Relaxed structures: amorphous SiO2/HfO2 with an oxide layer of 75% Ga and 25% Ho

Each slab has the added oxide between SiO2 below and HfO2 above. Learned potentials melted, quenched and relaxed it. DFT then relaxed only its middle, for up to 12 steps.

A slab (Ga6Hf24Ho2O108Si24), relaxed in r2SCAN:
164
Lattice="10.5 0 0 0 10.5 0 0 0 29" pbc="T T F"
O 6.974 1.133 5.341
O 4.211 0.313 5.521
O 9.504 0.503 5.531
O 8.792 3.213 5.53
O 1.548 0.157 5.565
Si 8.408 1.641 5.929
O 10.424 8.464 6.058
Si 5.689 0.572 6.191
Si 2.854 0.858 6.237
O 9.564 5.928 6.179
Si 0.152 10.073 6.224
O 3.076 2.492 6.312
Si 8.686 4.574 6.476
O 7.142 5.053 6.457
O 6.045 9.573 6.686
Si 9.586 7.378 6.956
O 4.683 4.481 7.074
O 8.088 7.968 7.055
O 5.433 1.809 7.228
Si 4.251 2.934 7.374
Si 5.97 5.375 7.521
O 8.391 1.663 7.564
O 5.741 6.997 7.6
Si 6.633 8.383 7.598
O 2.651 0.529 7.847
O 0.504 2.255 7.902
O 0.215 10.229 7.86
O 9.149 4.119 7.97
Si 9.465 2.589 8.366
Si 1.196 0.878 8.481
O 10.138 7.206 8.489
O 3.826 2.789 8.913
O 6.43 4.784 8.957
O 6.766 9.087 9.04
Si 0.171 7.785 9.922
O 9.531 2.432 9.97
O 4.205 8.795 9.982
O 1.164 0.982 10.092
O 1.543 3.604 10.105
O 1.812 7.683 10.072
Si 3.176 3.321 10.293
O 10.156 9.239 10.275
Si 5.696 9.39 10.264
O 5.614 0.508 10.54
Si 6.846 4.543 10.517
O 3.766 4.791 10.512
Si 0.563 2.454 10.578
O 6.689 2.928 10.64
O 8.374 4.882 10.995
Si 3.11 8.074 10.961
O 10.032 6.865 11.098
Si 6.407 1.586 11.453
O 3.355 2.339 11.535
O 5.971 5.376 11.589
O 6.193 8.698 11.639
Ho 9.94 0.025 11.853
O 7.782 0.753 11.926
Si 4.352 5.406 11.896
Si 9.442 5.66 11.922
O 3.787 6.921 11.851
O 0.283 2.134 12.106
O 2.645 9.121 12.136
O 0.195 4.865 12.529
Ga 7.152 9.62 12.785
O 8.82 8.851 12.929
O 5.874 1.976 12.956
O 3.987 4.581 13.206
O 8.611 6.258 13.34
Ga 0.095 3.349 13.471
O 1.035 10.427 13.506
Ho 3.807 2.501 13.647
Si 2.47 9.644 13.625
O 8.823 3.45 13.902
O 9.393 0.948 14.089
Si 9.017 7.733 14.086
O 3.594 0.152 14.213
Hf 7.553 1.853 14.389
O 6.849 10.334 14.41
O 1.135 2.353 14.641
O 0.025 7.678 14.553
Si 0.377 0.895 14.715
Ga 8.194 4.941 14.774
O 6.651 3.995 14.988
O 2.331 8.67 14.964
O 8.053 7.971 15.361
O 4.639 2.681 15.752
O 5.221 8.111 15.842
Ga 0.64 8.686 15.918
Ga 6.726 9.228 15.921
O 0.549 0.054 16.064
Hf 3.864 9.589 16.119
O 7.979 1.756 16.234
Si 5.51 3.973 16.176
O 8.97 5.561 16.225
O 4.866 5.404 16.5
O 5.547 0.106 16.651
O 3.144 0.352 17.526
O 10.338 8.215 17.497
O 6.218 3.4 17.6
Hf 8.634 6.93 17.594
Hf 5.164 7 17.741
O 3.451 8.255 17.68
O 7.014 8.512 17.681
O 0.022 2.691 17.943
Hf 4.939 1.563 18.003
O 3.18 2.778 18.04
Hf 8.582 1.846 18.089
O 6.927 6.022 18.239
Ga 1.631 1.729 18.363
O 9.261 0.177 18.703
O 6.861 1.025 18.757
O 1.628 5.265 18.937
O 9.426 5.848 18.987
O 4.726 5.521 19.218
O 1.404 0.129 19.264
Hf 10.484 4.271 19.349
Hf 3.15 9.453 19.305
Hf 3.197 4.241 19.414
Hf 6.523 4.401 19.386
Hf 10.372 9.193 19.369
Hf 6.701 9.606 19.411
O 4.772 0.174 19.51
O 8.402 3.266 19.629
O 5.163 8.19 19.704
O 8.5 8.361 19.835
O 5.072 2.993 19.86
O 1.593 8.192 19.907
O 1.557 2.882 19.971
O 3.279 4.153 21.497
O 6.79 4.151 21.499
O 10.287 4.153 21.5
O 3.283 9.401 21.491
O 6.791 9.401 21.493
O 10.285 9.402 21.492
O 3.281 1.624 21.691
O 6.787 1.623 21.689
O 10.283 1.625 21.694
O 3.285 6.873 21.692
O 6.783 6.871 21.688
O 10.282 6.872 21.692
Hf 1.532 2.74 21.983
Hf 5.034 2.738 21.976
Hf 8.535 2.742 21.981
Hf 1.533 7.987 21.974
Hf 5.035 7.988 21.976
Hf 8.534 7.989 21.974
Hf 3.282 0.149 23.078
Hf 10.283 0.149 23.079
Hf 6.786 0.152 23.078
Hf 3.282 5.401 23.083
Hf 6.783 5.404 23.082
Hf 10.283 5.402 23.085
O 5.03 4.106 23.447
O 1.536 9.352 23.448
O 5.035 9.356 23.447
O 8.537 9.356 23.45
O 1.532 1.295 23.509
O 5.034 1.297 23.501
O 8.533 1.299 23.508
O 1.535 4.106 23.459
O 8.538 4.107 23.458
O 1.532 6.549 23.506
O 5.035 6.549 23.509
O 8.53 6.55 23.506

A slab (Ga6Hf24Ho2O108Si24), relaxed in r2SCAN:
164
Lattice="10.5 0 0 0 10.5 0 0 0 29" pbc="T T F"
O 3.003 5.303 5.323
O 2.218 7.992 5.357
O 0.328 6.162 5.556
O 0.389 10.054 5.593
O 3.007 0.001 5.886
O 3.948 2.685 5.877
Si 1.937 6.441 5.861
O 8.006 0.011 6.014
O 5.602 4.932 6.103
O 9.13 8.247 6.082
Si 1.809 9.397 6.119
Si 4.059 4.326 6.169
O 8.254 5.712 6.321
Si 9.542 6.713 6.434
Si 9.46 9.825 6.377
Si 3.913 1.186 6.596
O 5.473 0.71 6.752
Si 6.841 5.403 7.101
Si 6.946 0.243 7.258
O 2.064 6.485 7.487
O 3.537 4.511 7.65
O 1.465 8.93 7.682
O 6.519 6.773 7.924
O 9.767 10.467 7.867
O 3.166 1.264 8.041
O 10.076 6.903 7.961
O 6.835 9.361 8.128
O 7.665 1.368 8.209
O 7.048 4.171 8.156
Si 1.074 7.456 8.322
Si 3.388 2.949 8.59
Si 9.141 1.09 8.883
Si 6.793 7.977 8.983
O 10.055 2.446 9.119
O 4.877 2.899 9.236
Si 6.161 3.89 9.49
O 2.104 3.025 9.563
O 5.358 8.059 9.774
O 1.206 7.211 9.857
O 8.156 8.101 9.926
O 5.556 5.28 10.066
Si 0.62 3.097 10.208
O 8.938 0.165 10.268
O 2.99 5.513 10.446
O 7.171 3.36 10.613
O 0.446 4.713 10.553
Si 1.492 5.928 10.761
Si 9.046 9.143 10.902
O 2.988 8.672 11.144
Si 4.425 5.474 11.2
Si 4.599 8.328 11.177
O 0.174 8.973 11.177
O 0.484 2.404 11.665
O 5.491 9.508 11.81
Si 1.547 8.475 11.938
O 4.689 6.891 11.971
O 5.93 1.694 12.101
Si 7.074 2.84 12.144
O 4.321 4.222 12.174
O 1.362 6.735 12.217
O 8.471 2.112 12.392
O 8.44 8.78 12.38
Si 5.614 0.268 12.793
Si 9.962 2.222 12.956
O 6.782 4.001 13.278
O 4.099 0.422 13.38
O 1.712 9.13 13.372
O 9.04 6.278 13.469
Si 8.648 7.866 13.715
O 10.275 0.913 13.793
Ga 4.697 4.28 13.915
O 6.65 0.03 13.98
O 9.99 3.516 13.955
Ho 0.674 5.446 14.129
Ga 7.273 5.54 14.358
O 7.221 7.535 14.505
Ga 1.024 10.363 14.491
O 2.878 4.871 14.56
O 9.725 8.542 14.697
Si 3.867 1.12 14.783
O 4.341 2.697 14.858
O 2.269 1.289 15.004
O 5.457 5.524 14.995
O 1.492 6.903 15.534
Ga 6.678 0.711 15.659
O 4.534 8.054 15.72
O 8.301 5.005 15.83
O 4.745 0.488 16.005
O 8.049 1.864 15.973
O 0.831 4.007 15.972
Hf 3.486 6.455 15.974
Ga 6.303 8.245 15.99
Hf 2.625 3.302 16.063
Hf 9.413 3.284 16.107
Ga 0.226 8.092 16.178
O 0.96 9.806 16.266
O 7.186 9.727 16.624
O 3.52 4.651 17.174
O 2.85 1.867 17.537
O 6.679 7.176 17.511
O 9.745 7.304 17.535
O 10.173 1.917 17.569
Hf 8.158 5.741 17.785
O 6.25 1.532 17.91
O 3.016 6.945 17.912
Hf 1.194 0.614 17.983
O 9.508 4.262 17.979
Ho 8.315 0.512 18.114
Hf 4.442 0.611 18.203
O 6.92 4.472 18.487
O 10.262 9.865 18.615
O 2.673 9.984 18.669
O 4.996 9.238 18.858
Hf 3.177 5.093 19.159
Hf 6.262 2.913 19.445
O 1.389 4.3 19.448
Hf 6.445 7.999 19.373
Hf 9.817 8.146 19.406
Hf 3.083 8.22 19.415
O 7.948 9.272 19.424
Hf 10.315 3.104 19.464
O 4.608 4.015 19.682
O 0.992 1.523 19.818
O 8.26 2.004 19.791
O 8.245 6.718 19.757
O 4.754 1.427 19.932
O 4.599 6.836 19.92
O 1.218 7.36 19.857
O 2.941 2.862 21.544
O 6.438 2.863 21.541
O 9.939 2.864 21.541
O 2.941 8.11 21.528
O 6.445 8.113 21.527
O 9.948 8.11 21.525
O 2.943 0.335 21.732
O 6.441 0.337 21.735
O 9.944 0.337 21.729
O 2.944 5.58 21.727
O 6.443 5.584 21.72
O 9.943 5.583 21.725
Hf 1.193 1.451 22.023
Hf 4.692 1.452 22.028
Hf 8.193 1.452 22.025
Hf 1.194 6.698 22.008
Hf 4.693 6.699 22.006
Hf 8.193 6.701 22.006
Hf 2.943 4.115 23.126
Hf 6.442 4.119 23.121
Hf 9.941 4.117 23.123
Hf 2.942 9.359 23.116
Hf 6.443 9.361 23.117
Hf 9.945 9.36 23.113
O 1.193 0.004 23.545
O 8.196 0.008 23.546
O 1.188 2.817 23.498
O 4.694 2.82 23.501
O 8.191 2.822 23.497
O 1.193 5.26 23.541
O 4.694 5.265 23.542
O 8.19 5.266 23.54
O 1.193 8.062 23.483
O 4.696 8.067 23.479
O 8.195 8.068 23.479
O 4.689 0.008 23.55

A slab (Ga6Hf24Ho2O108Si24), relaxed in r2SCAN:
164
Lattice="10.5 0 0 0 10.5 0 0 0 29" pbc="T T F"
O 5.545 3.432 5.426
O 0.218 3.483 5.421
O 7.656 1.917 5.494
O 2.867 2.865 5.459
O 0.972 0.906 5.557
O 0.403 8.743 5.614
O 8.999 10.304 5.614
O 10.279 6.094 5.731
O 8.203 4.44 5.83
Si 1.363 2.436 5.948
Si 7.058 3.302 6.042
O 2.228 7.192 6.144
Si 0.024 10.211 6.136
Si 9.795 4.607 6.181
Si 4.264 2.882 6.305
Si 7.805 0.562 6.359
Si 0.621 7.326 6.354
O 6.435 10.212 6.355
O 4.045 9.175 6.604
O 4.459 1.349 6.834
Si 5.028 10.358 7.137
Si 3.308 7.849 7.153
O 4.31 6.599 7.443
O 1.403 2.57 7.569
O 6.815 3.069 7.613
O 4.238 3.925 7.562
O 10.083 4.404 7.793
O 0.079 10.281 7.773
O 8.265 0.832 7.904
O 0.199 7.421 7.939
O 2.075 5.135 7.974
Si 3.682 5.298 8.196
Si 1.043 3.939 8.369
O 2.537 8.238 8.541
O 5.268 10.115 8.716
Si 9.358 0.05 8.825
O 8.245 9.282 9.007
Si 6.869 3.596 9.12
Si 1.138 7.774 9.184
O 6.881 5.22 9.342
O 6.186 7.731 9.319
Si 6.63 9.29 9.448
O 5.655 2.779 9.824
O 8.275 3.16 9.763
O 4.008 5.236 9.772
O 0.888 3.642 9.929
O 0.506 8.967 10.083
O 9.38 0.868 10.238
O 1.358 6.518 10.17
Si 6.746 6.544 10.272
Si 8.548 2.125 10.955
O 8.057 7.15 11.086
O 6.885 9.547 11.075
Si 5.451 2.381 11.401
Si 4.401 5.24 11.351
Si 0.629 3.492 11.522
O 5.706 6.204 11.48
O 4.193 1.297 11.577
O 7.07 1.937 11.719
Si 0.597 9.153 11.712
Si 1.594 6.296 11.758
O 9.689 2.821 11.888
Si 7.992 8.621 11.896
O 1.657 10.394 11.895
O 1.839 2.537 11.996
O 4.835 3.799 11.966
O 3.13 5.912 12.1
O 9.509 9.258 12.116
Si 2.674 1.177 12.244
O 0.689 4.997 12.178
O 1.171 7.753 12.392
O 7.461 8.239 13.368
O 2.889 1.04 13.838
O 5.74 1.965 14.196
Ho 7.901 6.127 14.334
O 6.182 4.791 14.54
O 8.601 4.042 14.799
O 5.071 9.706 14.888
Ga 4.486 0.99 14.982
Ga 6.895 3.098 15.003
Ga 6.742 8.964 15.035
O 0.946 9.609 14.975
Ga 1.457 0.906 15.187
O 3.643 6.793 15.248
O 0.473 2.359 15.4
O 8.243 9.956 15.57
O 6.595 7.229 15.699
Ho 3.179 8.724 15.705
Ga 9.874 8.912 15.683
O 9.235 7.199 15.755
Hf 4.945 5.55 15.936
O 3.998 3.79 16.063
O 3.036 0.51 16.178
Hf 9.506 3.279 16.429
O 7.712 2.205 16.453
O 6.513 5.401 17.385
O 9.287 5.06 17.544
O 10.039 9.393 17.473
Hf 8.349 0.185 17.596
Hf 7.989 6.805 17.647
O 9.744 1.684 17.72
O 2.159 8.594 17.717
O 4.602 9.098 17.66
O 4.535 1.789 17.842
Hf 3.187 3.537 17.836
O 7.449 8.789 17.828
O 3.964 5.623 17.913
O 1.42 4.483 17.963
Hf 3.195 0.151 18.277
O 2.015 1.925 18.29
Ga 3.004 7.108 18.567
O 6.891 0.394 18.975
Hf 0.089 5.28 19.149
Hf 0.427 8.745 19.188
Hf 5.861 8.895 19.188
Hf 5.647 5.314 19.272
O 9.448 7.106 19.327
Hf 0.345 1.609 19.366
Hf 5.772 2.004 19.373
O 6.775 3.659 19.401
O 6.794 6.979 19.366
O 1.433 6.893 19.456
O 1.613 10.365 19.547
O 4.186 3.641 19.699
O 9.543 10.492 19.712
O 4.458 0.056 19.83
O 9.955 3.472 19.812
O 4.347 7.275 19.797
O 0.243 1.818 21.41
O 5.492 1.818 21.409
O 0.245 5.319 21.412
O 5.495 5.32 21.411
O 0.244 8.818 21.41
O 5.495 8.818 21.411
O 2.966 1.816 21.605
O 8.216 1.816 21.604
O 2.966 5.315 21.606
O 8.217 5.315 21.606
O 2.967 8.814 21.606
O 8.216 8.815 21.606
Hf 4.079 0.065 21.893
Hf 9.33 0.066 21.893
Hf 4.08 3.565 21.894
Hf 9.331 3.565 21.894
Hf 4.081 7.065 21.895
Hf 9.33 7.066 21.894
Hf 1.494 1.814 22.994
Hf 6.743 1.814 22.994
Hf 1.494 5.314 22.996
Hf 6.745 5.314 22.995
Hf 1.495 8.812 22.995
Hf 6.744 8.813 22.994
O 0.198 0.068 23.367
O 2.64 0.064 23.416
O 5.448 0.069 23.367
O 7.89 0.063 23.417
O 0.198 3.568 23.368
O 2.64 3.564 23.419
O 5.449 3.568 23.366
O 7.89 3.564 23.418
O 0.198 7.069 23.37
O 2.639 7.061 23.419
O 5.447 7.068 23.369
O 7.889 7.063 23.418

A slab (Ga6Hf24Ho2O108Si24), relaxed in r2SCAN:
164
Lattice="10.5 0 0 0 10.5 0 0 0 29" pbc="T T F"
O 1.528 5.65 5.475
O 10.086 7.745 5.574
O 4.692 8.739 5.615
O 2.846 0.21 5.723
O 0.362 1.265 5.75
O 2.357 2.89 5.676
O 7.409 8.107 5.662
O 3.949 4.829 6.099
O 2.122 8.178 6.094
O 8.904 10.155 6.143
Si 1.901 1.433 6.238
Si 2.369 4.428 6.229
Si 0.961 7.053 6.156
Si 8.849 8.543 6.295
Si 3.306 9.261 6.322
O 8.444 2.309 6.375
O 6.804 4.389 6.388
Si 5.981 8.136 6.426
Si 9.491 1.085 6.595
Si 5.364 5.053 6.869
O 5.612 6.641 6.909
Si 8.04 3.655 7.199
O 9.398 4.539 7.45
O 1.598 4.3 7.685
O 0.579 6.617 7.673
O 6.166 9.104 7.733
O 1.927 1.31 7.871
O 8.875 8.168 7.869
O 3.611 9.394 7.921
O 9.86 1.13 8.182
Si 0.256 5.11 8.188
O 5.057 4.369 8.3
O 7.438 3.297 8.676
Si 4.966 9.235 8.812
Si 0.757 1.27 8.987
Si 6.121 3.874 9.449
Si 8.856 7.977 9.444
O 5.136 0.153 9.579
O 8.04 6.611 9.74
O 0.197 5.235 9.781
O 0.856 2.621 9.875
O 4.655 8.037 9.872
O 0.873 0.016 10.032
O 8.115 9.241 10.109
O 10.274 7.811 10.213
O 2.218 6.999 10.264
O 5.665 2.602 10.398
O 6.178 5.115 10.49
Si 0.691 6.547 10.598
Si 5.498 0.962 10.92
Si 3.414 7.895 10.924
Si 7.216 6.236 11.104
O 2.907 9.407 11.233
Si 1.386 2.866 11.413
Si 1.655 10.415 11.464
O 2.698 3.872 11.556
Si 7.454 9.16 11.591
O 6.607 0.05 11.675
O 6.662 7.704 11.653
O 1.99 1.429 11.86
O 4.462 1.347 12.064
Ga 4.269 3.141 12.057
O 8.07 5.541 12.248
O 0.629 6.072 12.161
O 3.722 7.125 12.337
O 0.182 3.276 12.361
O 8.581 9.168 12.716
O 0.885 9.891 12.793
Ga 2.219 6.365 13.012
O 5.356 4.191 13.107
Ho 9.488 4.56 13.392
O 1.27 7.747 14.106
O 7.788 2.993 14.161
Si 6.195 3.423 14.272
Si 1.186 9.379 14.295
O 5.33 2.055 14.488
O 2.539 5.403 14.529
Ga 8.677 9.084 14.466
O 9.159 7.223 15.014
O 2.454 9.877 15.146
Ho 4.674 6.179 15.231
O 6.546 7.201 15.215
O 10.314 9.683 15.208
O 7.509 10.269 15.316
Ga 8.095 1.523 15.454
O 10.351 4.778 15.511
O 6.088 4.402 15.587
Hf 1.136 6.448 15.713
Si 7.9 7.029 16.016
O 3.065 7.344 16.046
O 9.768 1.768 16.088
Ga 5.142 1.691 16.184
O 6.887 2.095 16.846
Ga 10.155 3.428 16.764
O 0.876 8.075 17.045
Hf 3.052 9.117 16.958
O 8.149 8.255 17.133
O 7.955 5.847 17.154
O 4.717 0.276 17.259
O 4.364 2.937 17.326
O 5.01 8.305 17.3
Hf 10.149 9.766 17.413
O 4.738 5.52 17.504
O 1.462 0.047 17.645
O 1.502 5.665 17.551
O 1.254 3.082 17.689
Hf 6.636 4.274 17.659
Hf 6.555 9.607 17.73
O 8.343 0.117 17.84
O 8.703 3.489 18.031
Hf 2.962 4.331 18.065
O 2.948 8.15 18.831
Hf 4.792 7.064 18.935
Hf 1.486 1.559 19.017
Hf 8.125 1.777 18.954
Hf 8.329 7.03 19.011
Hf 1.145 7.114 18.971
O 9.97 8.444 19.043
Hf 4.706 1.731 19.066
O 6.371 3.007 19.218
O 6.605 8.263 19.227
O 6.397 0.455 19.388
O 10.078 0.952 19.378
O 6.605 5.704 19.367
O 3.149 0.459 19.525
O 3.061 2.98 19.494
O 3.101 5.724 19.526
O 9.988 5.889 19.477
O 1.287 1.683 21.123
O 4.788 1.682 21.125
O 8.29 1.685 21.124
O 1.29 6.932 21.122
O 4.789 6.932 21.119
O 8.288 6.934 21.122
O 1.293 4.406 21.318
O 4.791 4.405 21.319
O 8.291 4.407 21.317
O 1.295 9.657 21.32
O 4.791 9.655 21.32
O 8.291 9.658 21.319
Hf 3.043 0.271 21.61
Hf 6.541 0.271 21.609
Hf 10.043 0.271 21.607
Hf 3.042 5.52 21.606
Hf 6.541 5.521 21.605
Hf 10.042 5.521 21.605
Hf 1.291 2.934 22.707
Hf 4.791 2.935 22.709
Hf 8.291 2.935 22.707
Hf 1.292 8.184 22.706
Hf 4.791 8.183 22.706
Hf 8.29 8.185 22.706
O 3.039 1.643 23.079
O 6.541 1.642 23.079
O 10.041 1.639 23.079
O 3.042 4.083 23.136
O 6.542 4.083 23.133
O 10.041 4.08 23.13
O 3.043 6.892 23.076
O 6.539 6.891 23.076
O 10.04 6.889 23.077
O 3.042 9.332 23.138
O 6.541 9.332 23.135
O 10.042 9.329 23.13

A slab (Ga6Hf24Ho2O108Si24), relaxed in r2SCAN:
164
Lattice="10.5 0 0 0 10.5 0 0 0 29" pbc="T T F"
O 2.196 9.582 5.406
O 3.457 1.497 5.546
O 4.907 9.695 5.565
O 2.229 6.995 5.691
O 3.56 4.339 5.789
O 10.252 8.343 5.922
Si 3.481 10.419 5.977
Si 1.383 8.343 6.125
O 7.583 8.795 6.176
Si 3.714 2.834 6.475
Si 2.72 5.62 6.455
Si 6.082 9.27 6.641
O 10.402 2.577 6.686
O 9.355 0.16 6.762
O 1.267 4.969 6.776
Si 9.071 9.065 6.833
O 5.261 2.635 6.996
Si 0.986 3.529 7.45
O 6.335 0.138 7.457
Si 9.438 1.567 7.542
O 5.471 8.047 7.505
O 2.467 2.821 7.572
O 3.37 10.364 7.617
O 7.912 2.169 7.695
O 3.667 6.087 7.702
O 1.453 8.596 7.731
Si 6.341 1.71 7.812
O 9.073 8.654 8.421
Si 4.519 7.212 8.514
Si 2.511 9.425 8.635
O 0.241 3.894 8.823
O 10.253 1.353 8.936
O 9.43 6.233 9.162
O 3.45 8.221 9.225
O 5.91 1.764 9.335
Si 8.778 7.622 9.589
O 5.058 6.33 9.746
O 7.193 7.547 9.739
O 1.801 10.346 9.728
Si 10.403 5.103 9.884
Si 0.598 0.821 10.212
O 1.226 5.966 10.372
Si 6.272 6.684 10.725
Si 5.894 1.496 10.891
O 1.223 2.002 11.135
O 9.25 8.055 11.06
O 9.783 4.473 11.233
O 6.978 5.322 11.182
O 10.158 10.467 11.22
O 6.017 10.417 11.27
O 4.442 2.029 11.376
O 7.009 2.509 11.537
Si 1.44 6.684 11.809
O 1.157 8.3 11.884
Si 10.195 9.026 11.931
O 5.832 7.673 11.965
Si 6.941 4.026 12.164
O 2.884 6.421 12.437
Si 5.719 9.324 12.451
Si 1.41 2.264 12.727
Si 4.376 2.849 12.755
O 5.398 4.12 12.762
O 0.267 6.094 12.843
O 2.802 3.128 13.02
Si 9.84 4.596 12.951
O 4.2 9.225 12.989
O 8.231 4.18 13.114
O 0.378 3.367 13.312
Ga 4.042 7.45 13.337
O 9.68 9.024 13.464
O 6.759 9.556 13.617
O 1.319 0.962 13.659
O 4.963 1.851 13.903
Ga 8.214 9.444 14.606
O 9.873 5.042 14.717
Ho 10.384 7.268 14.826
O 4.45 6.746 14.904
O 6.875 5.201 15.218
Si 4.396 2.115 15.391
O 3.971 3.714 15.476
Hf 1.444 0.447 15.625
Ho 1.656 4.199 15.646
O 8.497 0.355 15.683
O 3.291 1.026 15.74
O 8.499 7.998 15.712
O 1.163 8.903 15.72
Ga 8.484 4.823 15.916
Hf 5.211 5.385 16.097
O 1.351 6.3 16.117
O 0.893 2.293 16.243
Ga 7.379 1.54 16.321
O 5.592 1.866 16.448
O 8.304 3.087 16.537
O 9.105 5.97 17.285
Hf 1.633 7.772 17.445
O 3.645 6.271 17.573
O 6.397 6.618 17.571
O 6.003 4.197 17.738
O 1.491 0.27 17.763
O 2.726 3.67 17.784
Hf 8.26 7.812 17.761
O 3.287 8.906 17.782
O 6.524 9.112 17.834
O 10.279 3.897 18.024
O 10.202 8.491 18.001
Ga 8.675 2.824 18.345
Hf 4.882 7.791 18.296
O 7.128 1.611 18.416
Hf 1.171 2.416 18.373
Ga 5.349 2.606 18.384
O 9.773 1.417 18.663
O 4.671 1.029 19.006
O 1.333 6.326 18.971
Hf 3.073 5.058 19.258
Hf 10.052 5.407 19.286
Hf 10.379 10.149 19.311
Hf 2.984 10.373 19.328
Hf 6.574 5.337 19.367
Hf 6.529 10.386 19.357
O 8.277 6.59 19.525
O 8.257 3.956 19.749
O 8.382 9.456 19.66
O 4.832 3.783 19.838
O 4.887 6.415 19.766
O 1.504 8.986 19.84
O 1.56 1.175 19.945
O 1.393 3.928 19.913
O 4.874 9.161 19.853
O 3.133 5.033 21.48
O 6.635 5.035 21.479
O 10.134 5.034 21.479
O 3.13 10.281 21.46
O 6.632 10.282 21.463
O 10.134 10.282 21.461
O 3.138 2.508 21.669
O 6.637 2.511 21.671
O 10.135 2.511 21.67
O 3.135 7.756 21.663
O 6.634 7.756 21.662
O 10.134 7.756 21.662
Hf 1.385 8.873 21.945
Hf 4.885 8.873 21.945
Hf 8.385 8.872 21.945
Hf 1.387 3.625 21.965
Hf 4.886 3.625 21.966
Hf 8.385 3.626 21.965
Hf 3.136 1.034 23.048
Hf 6.637 1.036 23.05
Hf 10.136 1.036 23.048
Hf 3.134 6.293 23.059
Hf 6.634 6.293 23.06
Hf 10.134 6.292 23.058
O 1.383 5 23.434
O 4.884 5.001 23.434
O 8.383 5 23.434
O 1.386 10.248 23.414
O 4.883 10.247 23.412
O 8.388 10.245 23.413
O 1.386 2.186 23.485
O 4.888 2.185 23.488
O 8.386 2.185 23.487
O 1.384 7.442 23.479
O 4.884 7.443 23.481
O 8.384 7.442 23.48

A slab (Ga6Hf24Ho2O108Si24), relaxed in r2SCAN:
164
Lattice="10.5 0 0 0 10.5 0 0 0 29" pbc="T T F"
O 2.8 1.732 5.324
O 3.78 4.45 5.417
O 2.109 9.531 5.556
O 5.702 6.305 5.672
O 2.849 6.98 5.749
Si 3.501 2.99 6.106
Si 4.111 5.93 6.068
O 8.087 7.658 6.142
Si 2.239 0.499 6.254
Si 1.842 8.138 6.398
O 8.111 5.045 6.545
Si 7.133 6.383 6.544
O 0.204 7.961 6.454
O 4.866 2.257 6.596
O 0.777 1.049 6.681
O 9.102 10.183 6.659
Si 9.228 8.556 6.912
O 8.94 2.442 6.969
Si 9.775 1.052 7.268
O 2.535 3.349 7.371
O 3.264 0.193 7.536
Si 8.142 3.76 7.57
O 4.159 5.885 7.691
O 6.579 3.515 7.848
O 2.259 8.384 7.967
Si 5.511 2.351 8.07
O 6.653 6.576 8.086
O 4.837 8.443 8.1
Si 3.508 9.333 8.43
Si 5.133 6.892 8.535
O 8.918 8.432 8.502
O 6.283 1.079 8.716
O 9.939 0.973 8.888
Si 2.794 3.078 8.94
O 4.367 2.756 9.139
O 8.663 4.085 9.081
O 1.679 2.072 9.451
O 10.3 6.289 9.463
O 2.685 4.492 9.774
Si 9.298 7.572 9.812
O 3.575 9.789 9.961
Si 0.282 1.58 10.134
O 4.807 6.381 10.05
Si 6.72 1.016 10.329
Si 3.403 5.713 10.531
O 2.351 6.951 10.465
Si 8.624 3.505 10.569
O 7.428 2.42 10.652
Si 0.782 6.665 10.731
O 7.987 7.13 10.665
O 10.081 2.881 10.829
O 10.455 8.103 10.938
O 7.644 10.308 10.958
O 0.189 0.43 11.207
O 5.349 0.892 11.17
Si 3.894 0.234 11.276
O 8.306 4.66 11.636
O 2.711 1.189 11.661
O 0.7 5.637 11.954
Si 7.86 6.164 11.99
O 3.559 5.19 12.11
O 3.761 9.685 12.543
O 6.404 6.144 12.624
Si 7.743 10.101 12.602
Ho 1.432 10.213 12.603
Ga 1.853 4.744 12.964
O 8.957 6.726 13.062
O 6.645 9.051 13.135
O 9.197 9.441 13.124
O 7.601 1.054 13.275
Ga 4.836 5.82 13.352
O 1.747 3.052 13.465
Si 9.662 7.978 13.721
Ga 4.965 9.046 13.735
O 3.982 7.434 13.761
O 0.811 8.22 13.844
O 0.965 0.744 14.549
O 9.793 2.822 14.514
Si 0.831 2.398 14.603
Ga 8.306 1.819 14.707
O 4.894 4.492 14.698
O 2.151 5.509 14.683
Ga 2.513 7.339 14.943
O 9.219 7.993 15.319
O 4.755 9.734 15.444
O 7.578 5.738 15.711
Ga 6.452 4.357 15.787
Ho 0.001 9.732 15.849
O 7.249 2.736 15.951
O 1.496 2.915 16.047
O 8.697 0.548 16.062
Hf 3.352 4.657 16.132
O 4.041 6.645 16.134
O 1.597 8.072 16.383
Hf 8.293 7.041 16.907
O 6.532 8.347 16.882
Si 5.48 9.616 16.858
O 5.307 4.732 17.318
O 6.066 0.519 17.447
O 0.297 0.387 17.634
Hf 8.181 1.59 17.712
O 3.304 3.234 17.716
O 2.482 5.669 17.733
O 9.901 5.853 17.755
Hf 5.099 6.936 17.767
O 3.077 0.801 17.873
Hf 1.407 2.064 17.895
O 9.734 8.424 17.998
O 4.421 8.922 18.048
O 9.73 2.866 18.129
Hf 0.999 7.121 18.054
O 6.95 6.375 18.336
Hf 4.847 1.962 18.434
O 6.804 2.807 18.599
Hf 10.073 4.507 19.308
O 1.542 8.597 19.291
Hf 10.23 9.903 19.32
O 8.573 0.521 19.426
O 1.374 3.356 19.447
Hf 3.003 4.561 19.403
Hf 6.402 4.635 19.36
Hf 3.063 9.961 19.353
O 4.657 6.044 19.656
O 4.685 3.441 19.816
O 1.17 5.88 19.836
O 1.352 0.636 19.866
O 4.644 0.66 19.889
O 8.298 5.094 19.918
O 3.026 4.653 21.493
O 6.526 4.652 21.495
O 10.025 4.654 21.497
O 3.026 9.901 21.494
O 6.525 9.902 21.494
O 10.024 9.903 21.493
O 3.026 1.929 21.689
O 6.526 1.929 21.691
O 10.026 1.93 21.691
O 3.026 7.179 21.691
O 6.527 7.178 21.691
O 10.027 7.181 21.687
Hf 1.275 0.817 21.976
Hf 4.776 0.816 21.978
Hf 8.275 0.818 21.978
Hf 1.275 6.067 21.979
Hf 4.776 6.067 21.979
Hf 8.276 6.066 21.978
Hf 3.026 3.402 23.077
Hf 6.526 3.404 23.079
Hf 10.026 3.402 23.079
Hf 3.026 8.653 23.078
Hf 6.527 8.651 23.078
Hf 10.026 8.652 23.077
O 1.274 9.947 23.449
O 1.275 2.256 23.501
O 4.776 2.256 23.503
O 8.276 2.258 23.503
O 1.279 4.697 23.451
O 4.772 4.697 23.452
O 8.273 4.699 23.453
O 1.275 7.506 23.503
O 4.777 7.506 23.503
O 8.278 7.506 23.503
O 4.775 9.947 23.451
O 8.275 9.947 23.451
